Relaxed surfaces of Sr3Mo2O7 (I4/mmm)

Miller indices refer to the conventional cell with roughly a = 4.0 Å, c = 21.3 Å. A slab's termination, or an adsorbate's site, needn't be the most stable one. Unless it was free, the lattice is the bulk crystal's, which may come from another functional.

A (110) slab (16 Mo, 56 O and 24 Sr atoms), relaxed in r2SCAN with the first 40 atoms held:
96
Lattice="10.7532 0 0 2.915 10.8097 0 0 0 26.5939" pbc="T T F"
Mo 8.781 0.476 11.898
O 6.795 1.011 11.898
Sr 4.453 1.643 11.898
Sr 0.715 2.651 11.898
Sr 7.729 3.659 11.898
O 5.387 4.29 11.898
Mo 3.402 4.825 11.898
O 1.443 5.353 11.898
Mo 10.238 5.881 11.898
O 8.252 6.416 11.898
Sr 5.911 7.047 11.898
Sr 2.172 8.055 11.898
Sr 9.187 9.063 11.898
O 6.845 9.695 11.898
Mo 4.859 10.23 11.898
O 2.901 10.758 11.898
O 2.289 0.749 13.297
O 9.15 1.798 13.297
O 3.017 3.452 13.297
O 9.88 4.5 13.297
O 3.746 6.154 13.297
O 10.608 7.203 13.297
O 4.474 8.857 13.297
O 11.338 9.905 13.297
Sr 6.986 0.904 14.696
O 4.644 1.536 14.696
Mo 2.659 2.071 14.696
O 0.7 2.599 14.696
Mo 9.495 3.127 14.696
O 7.51 3.662 14.696
Sr 5.168 4.293 14.696
Sr 1.429 5.301 14.696
Sr 8.444 6.309 14.696
O 6.102 6.94 14.696
Mo 4.116 7.476 14.696
O 2.158 8.004 14.696
Mo 10.953 8.531 14.696
O 8.967 9.067 14.696
Sr 6.625 9.698 14.696
Sr 2.887 10.706 14.696
O 9.049 1.627 7.945
O 10.507 7.032 7.944
O 3.142 3.742 7.961
O 4.6 9.147 7.961
Mo 2.724 2.32 9.013
O 0.728 2.689 9.013
Mo 9.458 3.028 9.013
Mo 4.181 7.725 9.013
O 2.186 8.094 9.013
Mo 10.916 8.433 9.013
Sr 6.964 0.933 9.224
O 4.587 1.595 9.221
O 7.599 3.773 9.234
Sr 5.223 4.426 9.214
Sr 1.455 5.385 9.166
Sr 8.421 6.338 9.223
O 6.044 7 9.221
O 9.056 9.178 9.234
Sr 6.68 9.831 9.214
Sr 2.913 10.79 9.166
O 2.214 0.695 10.336
O 3.671 6.1 10.336
O 9.969 4.657 10.362
O 11.427 10.062 10.362
O 9.257 2.008 10.658
O 2.934 3.31 10.685
O 10.715 7.413 10.658
O 4.391 8.715 10.685
O 2.182 0.539 15.935
O 9.963 4.642 15.909
O 3.64 5.944 15.935
O 11.421 10.046 15.909
O 2.928 3.295 16.232
O 4.385 8.7 16.232
O 9.226 1.852 16.258
O 10.683 7.256 16.258
O 6.853 0.952 17.373
Sr 4.475 1.613 17.37
Sr 11.442 2.567 17.428
Sr 7.674 3.526 17.38
O 5.298 4.179 17.36
O 8.31 6.357 17.373
Sr 5.933 7.018 17.37
Sr 12.899 7.972 17.428
Sr 9.132 8.931 17.38
O 6.755 9.583 17.36
Mo 8.716 0.227 17.581
Mo 3.438 4.924 17.58
O 12.169 5.263 17.581
Mo 10.173 5.632 17.581
Mo 4.896 10.329 17.581
O 13.626 10.668 17.581
O 2.39 0.92 18.65
O 9.755 4.21 18.633
O 3.848 6.325 18.649
O 11.212 9.615 18.633

A (112) slab (16 Mo, 56 O and 24 Sr atoms), relaxed in r2SCAN with the first 38 atoms held:
96
Lattice="10.7532 0 0 0.0567 11.1957 0 0 0 26.507" pbc="T T F"
O 9.31 2.699 11.229
Sr 9.324 5.498 11.229
O 9.338 8.297 11.229
Sr 9.352 11.096 11.229
Mo 0.515 2.689 11.757
Mo 0.543 8.287 11.757
O 6.994 1.284 12.056
O 7.007 4.083 12.055
O 7.022 6.882 12.056
O 7.035 9.681 12.055
Sr 2.309 5.479 12.237
Sr 2.338 11.077 12.237
O 2.501 2.679 12.292
O 2.529 8.277 12.292
Sr 4.843 2.668 12.923
O 4.651 5.467 12.868
Sr 4.871 8.265 12.923
O 4.68 11.065 12.868
O 0.13 1.265 13.104
O 0.145 4.064 13.104
O 0.158 6.863 13.104
O 0.174 9.662 13.104
Mo 6.637 5.457 13.403
Mo 6.665 11.055 13.403
Sr 8.581 2.649 13.931
O 8.595 5.448 13.931
Sr 8.61 8.247 13.931
O 8.624 11.046 13.931
Mo 10.554 5.438 14.458
Mo 10.582 11.036 14.458
O 6.264 1.234 14.757
O 6.279 4.033 14.758
O 6.292 6.832 14.757
O 6.307 9.631 14.758
Sr 1.567 2.63 14.939
Sr 1.595 8.228 14.939
O 1.786 5.428 14.994
O 1.815 11.026 14.994
O 0.252 4.944 7.851
O 0.281 10.541 7.85
O 1.652 1.712 8.116
O 1.68 7.31 8.116
Sr 10.109 2.793 8.653
Sr 10.137 8.391 8.653
Mo 1.38 0.078 8.975
Mo 1.409 5.676 8.975
O 7.865 1.293 9.483
O 7.83 4.063 9.471
O 3.24 5.422 9.545
O 7.893 6.891 9.483
O 7.858 9.661 9.471
O 3.269 11.021 9.546
Sr 3.102 2.835 9.657
Sr 3.13 8.434 9.657
Sr 5.804 5.55 10.137
Sr 5.833 11.148 10.137
O 5.453 2.646 10.271
O 0.927 4.011 10.279
O 5.482 8.244 10.271
O 0.955 9.609 10.279
O 0.662 1.069 10.452
O 0.69 6.667 10.452
Mo 7.403 2.703 10.601
Mo 7.431 8.3 10.601
Sr 4.183 5.401 15.4
Sr 4.212 10.999 15.4
O 3.901 2.656 15.584
O 10.172 3.811 15.593
O 3.929 8.254 15.584
O 10.2 9.409 15.593
O 10.129 1.053 15.921
O 10.158 6.65 15.921
Mo 5.903 2.621 16.163
Mo 5.931 8.218 16.163
Sr 7.798 5.461 16.628
Sr 7.826 11.059 16.628
O 7.927 2.544 16.655
O 7.955 8.141 16.655
Mo 9.791 2.842 17.228
Mo 9.82 8.44 17.228
O 5.436 1.113 17.433
O 5.464 6.71 17.433
O 1.032 2.61 17.491
O 5.527 4.024 17.531
O 1.061 8.208 17.491
O 5.556 9.622 17.531
Sr 0.926 5.544 17.636
Sr 0.954 11.141 17.635
Sr 3.342 2.611 18.074
Sr 3.37 8.209 18.074
O 9.55 4.317 18.239
O 9.578 9.915 18.239
Mo 4.558 5.401 18.533
Mo 4.587 10.999 18.533
O 2.94 0.386 19.19
O 2.969 5.984 19.19

A (213) slab (16 Mo, 56 O and 24 Sr atoms, net moment 0.5 μB), relaxed in r2SCAN with the first 43 atoms held:
96
Lattice="8.9019 0 0 -0.9317 10.7128 0 0 0 29.757" pbc="T T F"
Mo 0.93 1.315 11.967
O 5.381 1.303 11.964
O 3.587 5.67 12.167
Sr 6.244 9.845 12.32
O 0.93 3.308 12.474
Mo 3.587 7.663 12.673
O 8.038 7.675 12.677
O 2.724 1.085 12.817
Sr 0.93 5.659 13.072
O 3.587 9.629 13.173
Sr 7.175 2.885 13.274
O 5.381 7.46 13.529
O 0.067 0.869 13.669
Mo 4.518 0.881 13.673
O 7.175 5.236 13.872
Sr 0.93 9.412 14.026
O 4.518 2.875 14.179
O 2.724 7.242 14.382
Mo 7.175 7.229 14.379
O 6.312 0.651 14.522
Sr 4.518 5.225 14.777
O 7.175 9.195 14.879
Sr 1.861 2.452 14.98
O 0.067 7.026 15.235
O 3.655 0.435 15.375
Mo 8.106 0.448 15.378
O 1.861 4.802 15.578
Sr 4.518 8.978 15.731
O 8.106 2.441 15.885
Mo 1.861 6.795 16.084
O 6.312 6.808 16.088
O 0.998 0.217 16.228
Sr 8.106 4.792 16.483
O 1.86 8.761 16.584
Sr 5.449 2.018 16.685
O 3.655 6.592 16.94
Mo 2.792 0.014 17.084
O 7.243 0.001 17.08
O 5.449 4.369 17.283
Sr 8.105 8.544 17.437
O 2.792 2.007 17.59
O 0.998 6.374 17.793
Mo 5.449 6.362 17.79
O 1.142 2.872 7.75
O 2.524 0.458 8.118
Mo 2.568 2.197 8.547
Sr 5.344 4.115 8.5
O 7.211 2.285 8.692
Sr 0.029 0.185 8.907
O 5.34 6.492 9.153
O 7.562 8.465 9.19
O 3.045 4.133 9.26
O 4.47 1.842 9.394
O 1.289 8.416 9.439
Mo 5.77 8.347 9.51
Sr 2.831 6.449 9.786
O 5.54 10.374 9.805
Sr 0 3.742 9.924
Mo 6.281 1.656 10.188
O 1.828 1.891 10.284
Sr 2.703 10.273 10.447
O -0.026 6.096 10.64
O 6.219 3.677 10.806
Mo 0.107 8.053 10.757
O 4.352 8.233 10.854
O 8.059 1.521 11.125
O -0.032 10.039 11.31
Sr 6.287 5.989 11.53
Sr 3.633 3.274 11.589
O 1.727 7.854 11.937
O 3.732 10.511 17.842
Sr 2.756 4.398 18.098
Sr 0.13 1.65 18.225
O 5.538 8.361 18.369
O 7.238 6.112 18.611
O 1.076 10.164 18.876
O 0.222 3.958 18.975
Sr 2.753 8.128 19.035
Mo 5.367 10.295 19
O 6.41 1.539 19.156
Mo 0.082 5.991 19.567
O 4.522 6.006 19.562
Sr 6.36 3.917 19.696
Sr 3.623 1.143 19.981
O -0.125 8.023 19.974
O 4.162 9.803 20.31
Mo -0.324 10.025 20.267
O 3.961 3.517 20.543
O 1.921 5.77 20.481
O 1.1 1.182 20.629
O 6.791 9.909 20.6
Sr 6.366 7.423 20.844
O 7.933 5.299 21.089
Mo 3.623 5.274 21.233
Sr 0.783 3.531 21.333
O 4.612 6.088 22.417

A (323) slab (20 Mo, 70 O and 30 Sr atoms), relaxed in r2SCAN with the first 51 atoms held:
120
Lattice="12.0982 0 0 -5.0615 12.3559 0 0 0 27.8225" pbc="T T F"
O 0.623 0.219 11.735
Sr -2.399 8.255 11.671
Sr -1.418 4.538 11.8
O 4.587 2.985 11.963
Mo 10.98 1.21 12.054
O 2.411 7.381 12.052
O 8.599 5.724 12.181
Sr 6.376 10.147 12.279
O 9.215 2.215 12.377
O 3.305 0.557 12.506
Mo 6.834 6.729 12.504
O 1.129 4.953 12.596
Sr 7.134 3.4 12.759
O 5.094 7.72 12.823
Sr 3.053 12.039 12.888
O -0.154 2.526 13.14
Mo 3.353 8.711 13.142
O -3.041 10.486 13.051
O 6.033 0.869 13.269
Sr 3.811 5.292 13.367
O 1.588 9.716 13.465
Mo 4.268 1.874 13.592
O 7.776 8.058 13.594
O 10.662 0.099 13.684
Sr -0.494 10.901 13.847
O 2.528 2.865 13.911
Sr 0.488 7.185 13.976
O 6.492 5.631 14.139
Mo 0.787 3.856 14.23
O 4.317 10.027 14.228
O -1.594 8.37 14.357
Sr 1.245 0.437 14.455
O -0.978 4.861 14.553
O 5.21 3.203 14.682
Mo -3.359 9.375 14.68
O 3.035 7.6 14.772
Sr 9.039 6.046 14.935
O 6.999 10.366 14.999
Sr 10.02 2.33 15.064
O 3.926 0.776 15.227
O 1.751 5.173 15.316
Mo 5.258 11.357 15.318
O 7.939 3.515 15.445
Sr 5.716 7.938 15.543
O 8.555 0.006 15.642
Mo 6.174 4.52 15.768
O -2.417 10.704 15.77
O 0.469 2.745 15.86
Sr 6.473 1.191 16.023
O 4.433 5.511 16.087
Sr 2.393 9.831 16.152
O -0.595 4.701 7.341
O 10.832 1.887 7.946
Mo -0.821 3.493 8.62
Sr -0.676 6.718 8.679
O 3.29 9.57 8.726
O 5.255 5.224 8.837
Sr 0.011 0.089 9.215
O -3.095 7.721 9.213
O 9.692 4.145 9.455
O 1.578 7.251 9.461
Mo 7.583 8.958 9.501
Sr 7.705 5.486 9.61
O 5.954 10.003 9.579
Sr 8.735 1.8 9.798
O -3.491 10.464 9.771
Mo 3.934 10.791 9.815
O 2.649 0.598 9.927
O 0.287 4.705 9.859
Sr 4.182 7.39 9.887
O 6.618 3.035 10.12
Mo 4.936 4.139 10.243
O 2.304 11.846 10.313
O -0.64 2.279 10.423
O 3.135 5.02 10.643
O 6.729 7.617 10.556
Sr 5.203 0.782 10.668
Sr 1.178 9.384 10.814
Mo 1.422 6.02 10.922
O 5.012 12.244 10.88
Sr 1.853 2.671 11.227
O -0.948 10.621 11.188
O -0.354 7.027 11.335
Mo -2.64 11.642 11.267
O 3.789 9.874 11.544
O 5.832 5.259 11.583
O 11.367 0.47 16.19
O 8.322 8.189 16.255
Sr 3.106 3.085 16.549
O 0.349 11.095 16.485
Mo 2.641 6.451 16.568
O 0.94 7.457 16.645
Mo -1.414 12.069 16.934
O 7.104 5.79 16.953
Sr -1.211 8.68 17.028
Sr -0.121 4.976 17.134
O 1.925 0.714 17.204
O 5.376 10.548 17.326
O 5.599 3.385 17.39
O -2.299 6.231 17.5
Mo 0.084 1.571 17.574
O 10.49 2.646 17.694
O 2.399 5.129 17.893
Sr -4.233 10.707 17.92
Sr 8.572 4.091 18.04
Mo 8.125 7.344 18.013
O 4.849 0.986 18.053
O 3.514 7.591 18.067
O 6.222 8.036 18.178
Mo 4.502 9.136 18.278
Sr 9.346 0.202 18.36
O -1.566 10.858 18.377
O 2.981 10.394 18.491
Sr 5.094 5.684 18.616
Mo 6.052 2.261 18.949
O 11.855 0.503 18.99
O -3.213 8.553 19.044
Sr 0.793 11.257 19.104
O 7.151 0.912 19.546
O 6.591 3.798 19.725

A (101) slab (8 Mo, 28 O and 12 Sr atoms, net moment 1.4 μB), relaxed in r2SCAN with the first 22 atoms held:
48
Lattice="3.9202 0 0 1.9601 10.573 0 0 0 30.7156" pbc="T T F"
O 3.92 10.106 12.005
Sr 1.96 8.282 12.356
O 1.96 5.9 12.814
Mo 1.96 3.881 13.203
O 3.92 3.868 13.205
O 1.96 1.889 13.586
O 1.96 10.483 13.967
Mo 3.92 10.47 13.969
O 3.92 8.451 14.358
Sr 3.92 6.069 14.816
O 1.96 4.245 15.168
Sr 3.92 2.267 15.548
O 1.96 0.289 15.929
Sr 1.96 9.038 16.28
O 1.96 6.656 16.738
Mo 1.96 4.636 17.127
O 3.92 4.623 17.129
O 1.96 2.645 17.51
Mo 1.96 0.653 17.893
O 3.92 0.666 17.891
O 3.92 9.206 18.282
Sr 3.92 6.825 18.74
Sr 3.92 0.668 7.983
O 3.92 9.289 8.023
Sr 1.96 7.582 8.643
O 3.92 3.173 9.128
O 1.96 5.242 9.212
Mo 1.96 3.278 9.253
O 1.96 1.167 9.489
Mo 3.92 9.733 10.012
O 1.96 9.757 10.036
O 3.92 7.703 10.429
Sr 3.92 5.318 10.912
O 1.96 3.313 11.225
Sr 3.92 1.52 11.665
O 1.96 4.935 19.137
Sr 3.92 3.041 19.539
O 1.96 1.169 19.826
Sr 1.96 9.75 20.165
O 1.96 7.334 20.485
O 3.92 5.316 21.026
Mo 1.96 5.259 21.142
O 1.96 3.389 21.426
Mo 1.96 1.301 21.729
O 3.92 1.344 21.828
O 3.92 9.894 21.86
Sr 3.92 7.517 22.359
O 1.96 6.078 22.79

A (103) slab (8 Mo, 28 O and 12 Sr atoms, net moment 1.7 μB), relaxed in r2SCAN with the first 23 atoms held:
48
Lattice="3.9202 0 0 1.9601 11.9879 0 0 0 30.6901" pbc="T T F"
Sr 3.92 7.349 12.09
O 1.96 0.253 12.607
O 3.92 4.742 12.892
Mo 1.96 4.753 12.898
O 3.92 9.449 13.302
Sr 3.92 1.998 13.615
O 1.96 6.534 13.927
O 1.96 11.242 14.337
Mo 3.92 11.23 14.331
O 1.96 3.742 14.622
Sr 1.96 8.635 15.14
O 1.96 0.999 15.345
Sr 3.92 5.351 15.551
O 3.92 10.244 16.068
O 3.92 2.744 16.353
Mo 1.96 2.755 16.359
O 3.92 7.452 16.763
Sr 0 0 17.076
O 1.96 4.536 17.388
O 1.96 9.244 17.798
Mo 3.92 9.233 17.792
O 1.96 1.744 18.083
Sr 1.96 6.637 18.6
O 1.96 7.845 7.993
O 1.96 4.853 8.816
Sr 3.92 9.123 8.85
Mo 1.96 6.592 9.326
O 3.92 6.65 9.47
O 3.92 11.211 10.071
Sr 3.92 4.019 10.271
O 1.96 8.411 10.548
O 3.92 1.194 10.683
Mo 1.96 1.024 10.831
O 1.96 5.807 11.213
Sr 1.96 10.537 11.693
O 1.96 2.974 11.777
O 3.92 11.029 18.87
Sr 3.92 3.402 18.986
O 3.92 8.348 19.615
Mo 1.96 0.935 19.873
O 3.92 0.786 19.957
O 3.92 5.616 19.985
Sr 1.96 9.989 20.257
O 1.96 2.749 20.622
Mo 3.92 7.083 21.305
O 1.96 7.245 21.33
Sr 1.96 4.677 22.05
O 3.92 5.831 22.75

A (114) slab (20 Mo, 70 O and 30 Sr atoms), relaxed in r2SCAN with the first 46 atoms held:
120
Lattice="11.1958 0 0 2.6908 11.7952 0 0 0 27.7158" pbc="T T F"
Mo 2.852 6.026 11.94
Mo 8.45 6.026 11.94
Sr 5.705 0.752 12.276
Sr 11.303 0.752 12.276
O 2.906 0.94 12.377
O 8.504 0.94 12.377
O 4.224 10.249 12.626
O 7.023 10.248 12.626
O 9.822 10.249 12.626
O 12.621 10.248 12.626
O 2.852 7.811 12.902
Sr 5.651 7.811 12.902
O 8.45 7.811 12.902
Sr 11.249 7.811 12.902
O 1.48 5.373 13.177
O 4.278 5.374 13.178
O 7.077 5.373 13.177
O 9.876 5.374 13.178
O 5.705 2.887 13.427
O 11.303 2.887 13.427
Sr 2.906 3.075 13.528
Sr 8.504 3.075 13.528
Mo 2.852 9.596 13.864
Mo 8.45 9.596 13.864
Mo 5.705 4.698 14.403
Mo 11.303 4.698 14.403
Sr 5.651 11.219 14.739
Sr 11.249 11.219 14.739
O 2.852 11.407 14.84
O 8.449 11.407 14.84
O 4.278 8.92 15.089
O 7.077 8.921 15.09
O 9.876 8.92 15.089
O 12.675 8.921 15.09
Sr 2.906 6.483 15.365
O 5.705 6.483 15.365
Sr 8.504 6.483 15.365
O 11.302 6.483 15.365
O 1.533 4.046 15.641
O 4.332 4.045 15.641
O 7.131 4.046 15.641
O 9.93 4.045 15.641
O 2.96 1.559 15.89
O 8.558 1.559 15.89
Sr 5.758 1.747 15.991
Sr 11.356 1.747 15.991
O 7.792 11.657 7.484
O 13.39 11.657 7.484
O 1.92 1.084 8.101
O 7.518 1.084 8.101
Sr 5.71 10.487 8.088
Sr 11.308 10.487 8.088
O 7.006 8.215 8.385
O 12.604 8.216 8.385
O 4.253 8.295 8.413
O 9.851 8.295 8.413
O 5.515 5.755 8.635
O 11.113 5.755 8.635
Sr 2.845 6.166 8.598
Sr 8.443 6.166 8.598
Mo 0.311 0.563 8.885
Mo 5.909 0.564 8.885
Mo 5.615 7.447 9.362
Mo 11.213 7.447 9.362
O 5.654 2.157 9.942
O 11.252 2.157 9.942
Sr 3.047 2.027 9.985
Sr 8.645 2.027 9.985
O 4.022 11.265 10.078
O 9.62 11.265 10.078
O 6.944 11.558 10.067
O 12.542 11.558 10.067
Sr 2.78 9.087 10.491
Sr 8.377 9.087 10.491
O 5.676 9.034 10.574
O 11.274 9.034 10.574
O 7.031 6.688 10.662
O 12.629 6.688 10.662
O 4.201 6.765 10.703
O 9.799 6.765 10.703
O 2.894 4.241 10.887
O 8.492 4.241 10.887
Sr 5.666 4.488 10.979
Sr 11.264 4.488 10.979
Mo 5.611 10.877 11.409
Mo 11.209 10.877 11.409
Mo 5.682 8.267 16.371
Mo 11.28 8.267 16.371
Mo 2.929 3.355 16.958
Mo 8.527 3.355 16.958
Sr 2.787 9.879 17.07
Sr 8.385 9.88 17.07
O 4.053 7.74 17.488
O 9.65 7.74 17.488
O 5.682 10.062 17.507
O 11.28 10.062 17.507
Sr 5.853 5.189 17.661
Sr 11.451 5.188 17.661
O 7.03 7.498 17.724
O 12.628 7.499 17.724
O 2.904 5.177 17.918
O 8.501 5.177 17.918
O 5.639 0.337 18.125
O 11.238 0.336 18.125
O 1.331 2.769 18.205
O 6.928 2.77 18.205
Sr 2.712 0.492 18.31
Sr 8.309 0.493 18.31
Mo 3.138 6.816 18.868
Mo 8.736 6.816 18.868
Mo 5.376 1.964 19.067
Mo 10.975 1.963 19.067
O 4.771 6.269 19.611
O 10.369 6.268 19.611
Sr 5.853 8.398 19.606
Sr 11.45 8.397 19.606
O 2.564 7.964 20.149
O 8.163 7.965 20.148
O 4.038 1.629 20.157
O 9.636 1.629 20.157

A (321) slab (20 Mo, 70 O and 30 Sr atoms, net moment 0.2 μB), relaxed in r2SCAN with the first 50 atoms held:
120
Lattice="10.7532 0 0 3.6295 13.7481 0 0 0 28.0518" pbc="T T F"
Sr 9.901 12.608 11.789
O 9.88 5.26 11.887
Sr 13.64 11.621 11.994
O 3.017 4.234 12.101
Sr 6.625 10.634 12.199
O 8.967 10.016 12.328
O 9.15 2.615 12.437
Mo 10.953 9.492 12.437
O 12.911 8.975 12.544
O 2.289 1.588 12.651
Mo 4.116 8.459 12.651
O 6.102 7.934 12.76
Sr 8.444 7.316 12.889
O 12.052 13.717 12.988
Sr 12.182 6.329 13.094
O 5.189 12.69 13.201
Sr 5.168 5.343 13.299
O 7.51 4.725 13.428
Mo 9.495 4.2 13.537
O 11.323 11.071 13.538
O 11.454 3.684 13.644
Mo 2.659 3.167 13.752
O 4.461 10.044 13.751
O 4.644 2.643 13.861
Sr 6.986 2.025 13.989
O 10.595 8.425 14.088
Sr 10.725 1.038 14.194
O 3.731 7.399 14.301
Sr 3.71 0.051 14.4
O 9.682 13.181 14.528
O 9.865 5.779 14.638
Mo 11.667 12.657 14.637
O 13.626 12.14 14.744
O 3.003 4.753 14.851
Mo 4.831 11.623 14.852
O 6.816 11.099 14.961
Sr 9.158 10.481 15.089
O 9.137 3.133 15.188
Sr 12.897 9.494 15.294
O 2.274 2.107 15.401
Sr 5.882 8.507 15.5
O 8.224 7.889 15.628
O 8.408 0.488 15.738
Mo 10.21 7.365 15.737
O 12.168 6.848 15.845
Mo 3.373 6.332 15.952
O 5.175 13.209 15.951
O 5.359 5.807 16.061
Sr 7.701 5.189 16.189
O 11.309 11.59 16.288
O 5.271 11.845 7.897
O 11.258 9.811 8.377
O 3.815 6.509 8.984
Sr 14.345 13.63 8.987
O 9.745 4.837 9.07
Sr 7.331 12.62 9.11
Mo 4.841 10.677 9.225
O 13.641 11.119 9.199
Mo 11.524 11.43 9.176
O 9.62 11.861 9.286
O 6.747 10.067 9.596
Sr 9.11 9.361 9.712
O 2.19 0.977 9.84
O 9.324 2.004 9.82
Sr 12.895 8.458 9.871
Sr 5.922 7.492 10.124
O 11.997 13.176 10.148
Mo 10.163 6.151 10.16
Mo 3.438 5.398 10.346
O 12.183 5.729 10.326
O 8.284 6.914 10.299
O 5.095 12.044 10.626
Sr 7.735 4.083 10.68
O 5.322 4.751 10.661
Sr 11.412 3.143 10.922
O 4.382 9.393 10.865
O 11.495 10.648 10.922
Sr 4.43 2.227 11.232
Mo 8.716 1.009 11.252
O 10.665 7.921 11.269
O 6.821 1.6 11.367
O 10.66 0.425 11.497
Mo 1.928 0.023 11.554
O 7.569 13.257 11.583
O 3.667 6.768 11.72
Sr 11.455 4.162 16.346
O 4.357 10.425 16.381
Sr 4.431 3.216 16.594
O 6.831 2.722 16.702
O 10.66 9.041 16.666
O 10.692 1.54 16.948
Mo 8.789 2.036 16.891
O 3.916 0.481 17.027
Mo 1.972 1.184 17.131
O 3.68 7.879 17.168
Sr 9.879 13.586 17.154
Sr 13.604 12.677 17.398
O 2.78 5.152 17.461
O 9.936 6.422 17.503
Sr 6.672 11.758 17.565
O 9.016 11.049 17.708
O 9.221 3.699 17.887
Mo 10.883 10.4 18.04
O 6.037 9.002 18.135
O 12.89 10.067 18.08
Mo 4.172 9.733 18.175
O 2.31 2.61 18.341
Sr 8.381 8.304 18.312
O 8.184 1.04 18.35
Sr 12.312 7.41 18.562
O 7.588 5.746 18.744
Sr 5.246 6.457 18.671
O 4.548 11.33 18.94
O 4.749 3.962 19.034
Mo 9.712 5.205 19.007
Sr 7.017 3.323 19.181
Mo 2.837 4.382 19.237
O 11.48 4.937 19.445
O 10.502 9.287 19.401
O 3.179 6.064 19.972

A (213) slab (16 Mo, 56 O and 24 Sr atoms, net moment 0.2 μB), relaxed in r2SCAN with the first 39 atoms held:
96
Lattice="8.9019 0 0 -0.9317 10.7128 0 0 0 29.2991" pbc="T T F"
Mo 0.93 1.315 11.967
O 5.381 1.303 11.964
O 3.587 5.67 12.167
Sr 6.244 9.845 12.32
O 0.93 3.308 12.474
Mo 3.587 7.663 12.673
O 8.038 7.675 12.677
O 2.724 1.085 12.817
Sr 0.93 5.659 13.072
O 3.587 9.629 13.173
Sr 7.175 2.885 13.274
O 5.381 7.46 13.529
O 0.067 0.869 13.669
Mo 4.518 0.881 13.673
O 7.175 5.236 13.872
Sr 0.93 9.412 14.026
O 4.518 2.875 14.179
O 2.724 7.242 14.382
Mo 7.175 7.229 14.379
O 6.312 0.651 14.522
Sr 4.518 5.225 14.777
O 7.175 9.195 14.879
Sr 1.861 2.452 14.98
O 0.067 7.026 15.235
O 3.655 0.435 15.375
Mo 8.106 0.448 15.378
O 1.861 4.802 15.578
Sr 4.518 8.978 15.731
O 8.106 2.441 15.885
Mo 1.861 6.795 16.084
O 6.312 6.808 16.088
O 0.998 0.217 16.228
Sr 8.106 4.792 16.483
O 1.86 8.761 16.584
Sr 5.449 2.018 16.685
O 3.655 6.592 16.94
Mo 2.792 0.014 17.084
O 7.243 0.001 17.08
O 5.449 4.369 17.283
O 1.06 3.082 7.735
O 2.419 0.607 7.964
O 3.996 8.646 8.204
Mo 2.441 2.318 8.502
Sr 5.3 4.081 8.466
O 7.152 2.312 8.699
O 5.312 6.408 9.13
Sr -0.913 10.666 9.075
O 3.009 4.166 9.251
Mo 5.349 8.319 9.287
O 4.423 1.878 9.388
O 1.008 8.528 9.359
Sr 2.673 6.487 9.684
O 5.466 10.428 9.76
O 7.189 8.303 9.943
Sr 2.783 10.242 9.907
Sr -0.08 3.742 9.961
Mo 6.252 1.668 10.181
O 1.76 1.893 10.236
O 0.103 6.074 10.648
O 6.215 3.711 10.815
Mo 0.084 8.064 10.879
O 4.528 8.238 10.979
O 8.035 1.495 11.127
Sr 6.317 6.053 11.442
O -0.036 10.057 11.412
Sr 3.627 3.267 11.559
O 1.82 7.863 11.871
Sr 8.061 8.515 17.348
O 2.783 2.012 17.612
O 1.062 6.424 17.832
Mo 5.449 6.382 17.811
O 3.711 10.512 17.84
Sr 2.673 4.38 17.938
Sr 0.111 1.628 18.218
O 5.531 8.384 18.382
O 7.285 6.187 18.593
O 1.19 10.181 18.928
O 0.141 3.951 18.969
Sr 2.772 8.183 19.048
Mo 5.347 10.319 18.998
O 6.371 1.575 19.148
Mo 0.09 5.989 19.588
Sr 6.433 3.938 19.653
O 4.635 6.072 19.773
Sr 3.686 1.189 20.037
O -0.071 8.056 19.98
Mo -0.207 10.041 20.262
O 4.178 9.831 20.362
O 6.882 9.998 20.489
O 1.133 1.215 20.626
O 1.878 5.631 20.616
Sr 6.475 7.546 20.74
Mo 3.596 4.969 20.91
O 7.886 5.316 21.113
O 4.364 3.381 21.266
Sr 0.6 3.474 21.334
